Relaxed structures: P42/mnm RuO2(100) on Pbcm TlF(100)

6 cells of RuO2(100) on 3 of TlF(100), with [01-1] along [010]; the film is strained by −0.7% and −2.2% in the plane and +2.1% along its normal. The learned potential PET-MAD placed the film on the substrate, for up to three pairs of terminations. DFT then relaxed up to 6 Å on each side of the interface, with the rest of the substrate held and the rest of the film rigid, and the same atoms of each slab alone.

The interface (36 F, 72 O, 36 Ru and 36 Tl atoms), relaxed in r2SCAN+rVV10:
180
Lattice="0 5.3555 0 -15.1313 0 0 0 0 44.8" pbc="T T F"
Tl -11.348 0.067 6.793
Tl -6.304 0.067 6.793
Tl -1.26 0.067 6.793
Tl -13.868 2.627 6.799
Tl -8.825 2.627 6.799
Tl -3.781 2.627 6.799
F -11.345 3.015 7.557
F -6.302 3.015 7.557
F -1.258 3.015 7.557
F -13.865 5.038 7.556
F -8.821 5.038 7.556
F -3.778 5.038 7.556
F -11.35 0.336 9.218
F -6.306 0.336 9.218
F -1.262 0.336 9.218
F -13.873 2.349 9.222
F -8.829 2.349 9.222
F -3.786 2.349 9.222
Tl -11.351 2.744 9.975
Tl -6.308 2.744 9.975
Tl -1.264 2.744 9.975
Tl -13.872 5.292 9.976
Tl -8.828 5.292 9.976
Tl -3.785 5.292 9.976
Tl -11.348 0.07 12.893
Tl -6.305 0.07 12.893
Tl -1.261 0.07 12.893
Tl -13.87 2.608 12.893
Tl -8.827 2.608 12.893
Tl -3.783 2.608 12.893
F -11.348 3.015 13.643
F -6.305 3.015 13.643
F -1.261 3.015 13.643
F -13.87 5.018 13.643
F -8.827 5.018 13.643
F -3.783 5.018 13.643
F -11.348 0.337 15.314
F -6.305 0.337 15.314
F -1.261 0.337 15.314
F -13.87 2.341 15.314
F -8.827 2.341 15.314
F -3.783 2.341 15.314
Tl -11.348 2.748 16.064
Tl -6.305 2.748 16.064
Tl -1.261 2.748 16.064
Tl -13.87 5.286 16.064
Tl -8.827 5.286 16.064
Tl -3.783 5.286 16.064
Tl -1.201 0.056 18.874
Tl -3.803 2.628 18.883
Tl -6.337 0.089 19.025
Tl -13.788 2.542 19.028
Tl -11.275 0.01 19.216
Tl -8.793 2.613 19.188
F -1.259 2.987 19.546
F -3.773 5.045 19.598
F -13.827 4.932 19.766
F -11.297 2.928 19.922
F -6.289 3.105 19.9
F -8.767 5.004 20.018
F -1.24 0.348 21.284
F -3.808 2.392 21.297
F -6.272 0.465 21.435
F -13.824 2.2 21.457
F -8.749 2.315 21.609
F -11.269 0.135 21.657
Tl -1.288 2.762 21.997
Tl -3.724 5.314 22.019
Tl -13.945 5.176 22.193
Tl -11.332 2.623 22.333
Tl -6.129 2.788 22.261
Tl -8.619 5.329 22.394
O -12.866 0.646 24.645
O -5.342 0.57 24.666
O -7.923 2.331 24.692
O -0.246 2.393 24.671
O -2.781 4.145 24.68
O -10.42 4.159 24.688
Ru -11.296 0.195 25.621
Ru -3.728 0.182 25.599
Ru -13.795 1.987 25.626
Ru -6.258 1.977 25.568
Ru -8.782 3.763 25.587
Ru -1.188 3.763 25.624
O -9.451 0.109 26.413
O -1.899 0.104 26.431
O -11.966 1.899 26.442
O -4.419 1.888 26.402
O -14.497 3.681 26.448
O -6.934 3.679 26.389
O -14.512 0.976 27.038
O -6.942 0.984 27.025
O -9.457 2.774 27.045
O -1.904 2.756 27.035
O -4.43 4.538 27.026
O -11.986 4.551 27.052
Ru -8.712 1.149 27.874
Ru -1.154 1.142 27.883
Ru -11.23 2.937 27.891
Ru -3.682 2.921 27.87
Ru -13.757 4.72 27.894
Ru -6.202 4.712 27.863
O -10.486 1.311 28.743
O -2.935 1.303 28.735
O -13.01 3.098 28.75
O -5.46 3.087 28.726
O -7.974 4.877 28.73
O -0.408 4.88 28.745
O -13.015 0.42 29.315
O -5.455 0.406 29.302
O -7.97 2.196 29.309
O -0.409 2.199 29.309
O -10.491 3.988 29.316
O -2.936 3.977 29.303
Ru -11.249 0.237 30.173
Ru -3.69 0.229 30.168
Ru -13.774 2.021 30.173
Ru -6.209 2.016 30.167
Ru -8.727 3.805 30.171
Ru -1.168 3.802 30.17
O -9.486 0.055 31.038
O -1.92 0.055 31.038
O -12.008 1.841 31.038
O -4.442 1.841 31.038
O -14.53 3.626 31.038
O -6.964 3.626 31.038
O -14.532 0.948 31.566
O -6.967 0.948 31.566
O -9.489 2.733 31.566
O -1.923 2.733 31.566
O -12.01 4.518 31.566
O -4.445 4.518 31.566
Ru -8.721 1.13 32.444
Ru -1.155 1.13 32.444
Ru -11.243 2.915 32.444
Ru -3.677 2.915 32.444
Ru -13.765 4.701 32.444
Ru -6.199 4.701 32.444
O -10.484 1.313 33.304
O -2.919 1.313 33.304
O -13.006 3.099 33.304
O -5.441 3.099 33.304
O -7.963 4.884 33.304
O -0.397 4.884 33.304
O -13.007 0.423 33.866
O -5.442 0.423 33.866
O -7.963 2.208 33.866
O -0.398 2.208 33.866
O -10.485 3.993 33.866
O -2.92 3.993 33.866
Ru -11.239 0.247 34.732
Ru -3.673 0.247 34.732
Ru -13.761 2.033 34.732
Ru -6.195 2.033 34.732
Ru -8.717 3.818 34.732
Ru -1.151 3.818 34.732
O -9.47 0.073 35.591
O -1.904 0.073 35.591
O -11.992 1.859 35.591
O -4.426 1.859 35.591
O -14.514 3.644 35.591
O -6.948 3.644 35.591
O -14.501 0.98 36.177
O -6.936 0.98 36.177
O -9.457 2.765 36.177
O -1.892 2.765 36.177
O -11.979 4.55 36.177
O -4.414 4.55 36.177
Ru -8.762 1.076 37.018
Ru -1.196 1.076 37.018
Ru -11.284 2.862 37.018
Ru -3.718 2.862 37.018
Ru -13.806 4.647 37.018
Ru -6.24 4.647 37.018
O -10.367 1.485 37.938
O -2.802 1.485 37.938
O -12.889 3.27 37.938
O -5.324 3.27 37.938
O -7.846 5.056 37.938
O -0.28 5.056 37.938

The strained slab of P42/mnm RuO2(100) alone (72 O and 36 Ru atoms), relaxed in r2SCAN+rVV10:
108
Lattice="0 5.3555 0 -15.1313 0 0 0 0 26.88" pbc="T T F"
O -12.85 0.615 6.789
O -5.284 0.615 6.789
O -7.806 2.4 6.789
O -0.241 2.4 6.789
O -10.328 4.185 6.789
O -2.762 4.185 6.789
Ru -11.266 0.18 7.734
Ru -3.7 0.18 7.734
Ru -13.788 1.965 7.734
Ru -6.222 1.965 7.734
Ru -8.744 3.751 7.734
Ru -1.179 3.751 7.734
O -9.439 0.089 8.571
O -1.874 0.089 8.571
O -11.961 1.875 8.571
O -4.396 1.875 8.571
O -14.483 3.66 8.571
O -6.917 3.66 8.571
O -14.496 0.962 9.161
O -6.931 0.962 9.161
O -9.453 2.747 9.161
O -1.887 2.747 9.161
O -11.975 4.532 9.161
O -4.409 4.532 9.161
Ru -8.699 1.136 10.016
Ru -1.133 1.136 10.016
Ru -11.221 2.921 10.016
Ru -3.655 2.921 10.016
Ru -13.743 4.706 10.016
Ru -6.177 4.706 10.016
O -10.474 1.302 10.877
O -2.908 1.302 10.877
O -12.996 3.087 10.877
O -5.43 3.087 10.877
O -7.952 4.873 10.877
O -0.386 4.873 10.877
O -12.998 0.407 11.44
O -5.432 0.407 11.44
O -7.954 2.192 11.44
O -0.388 2.192 11.44
O -10.476 3.977 11.44
O -2.91 3.977 11.44
Ru -11.234 0.226 12.306
Ru -3.668 0.226 12.306
Ru -13.756 2.011 12.306
Ru -6.19 2.011 12.306
Ru -8.712 3.796 12.306
Ru -1.146 3.796 12.306
O -9.467 0.048 13.173
O -1.902 0.048 13.173
O -11.989 1.833 13.173
O -4.424 1.833 13.173
O -14.511 3.618 13.173
O -6.946 3.618 13.173
O -14.514 0.94 13.701
O -6.948 0.94 13.701
O -9.47 2.725 13.701
O -1.905 2.725 13.701
O -11.992 4.51 13.701
O -4.426 4.51 13.701
Ru -8.703 1.122 14.579
Ru -1.137 1.122 14.579
Ru -11.224 2.907 14.579
Ru -3.659 2.907 14.579
Ru -13.746 4.693 14.579
Ru -6.181 4.693 14.579
O -10.466 1.306 15.439
O -2.901 1.306 15.439
O -12.988 3.091 15.439
O -5.422 3.091 15.439
O -7.944 4.876 15.439
O -0.379 4.876 15.439
O -12.989 0.415 16.001
O -5.423 0.415 16.001
O -7.945 2.2 16.001
O -0.38 2.2 16.001
O -10.467 3.985 16.001
O -2.901 3.985 16.001
Ru -11.221 0.239 16.867
Ru -3.655 0.239 16.867
Ru -13.743 2.025 16.867
Ru -6.177 2.025 16.867
Ru -8.699 3.81 16.867
Ru -1.133 3.81 16.867
O -9.452 0.066 17.726
O -1.886 0.066 17.726
O -11.974 1.851 17.726
O -4.408 1.851 17.726
O -14.496 3.636 17.726
O -6.93 3.636 17.726
O -14.483 0.972 18.312
O -6.917 0.972 18.312
O -9.439 2.757 18.312
O -1.873 2.757 18.312
O -11.961 4.542 18.312
O -4.395 4.542 18.312
Ru -8.744 1.069 19.152
Ru -1.178 1.069 19.152
Ru -11.265 2.854 19.152
Ru -3.7 2.854 19.152
Ru -13.787 4.639 19.152
Ru -6.222 4.639 19.152
O -10.349 1.477 20.073
O -2.784 1.477 20.073
O -12.871 3.262 20.073
O -5.306 3.262 20.073
O -7.827 5.048 20.073
O -0.262 5.048 20.073
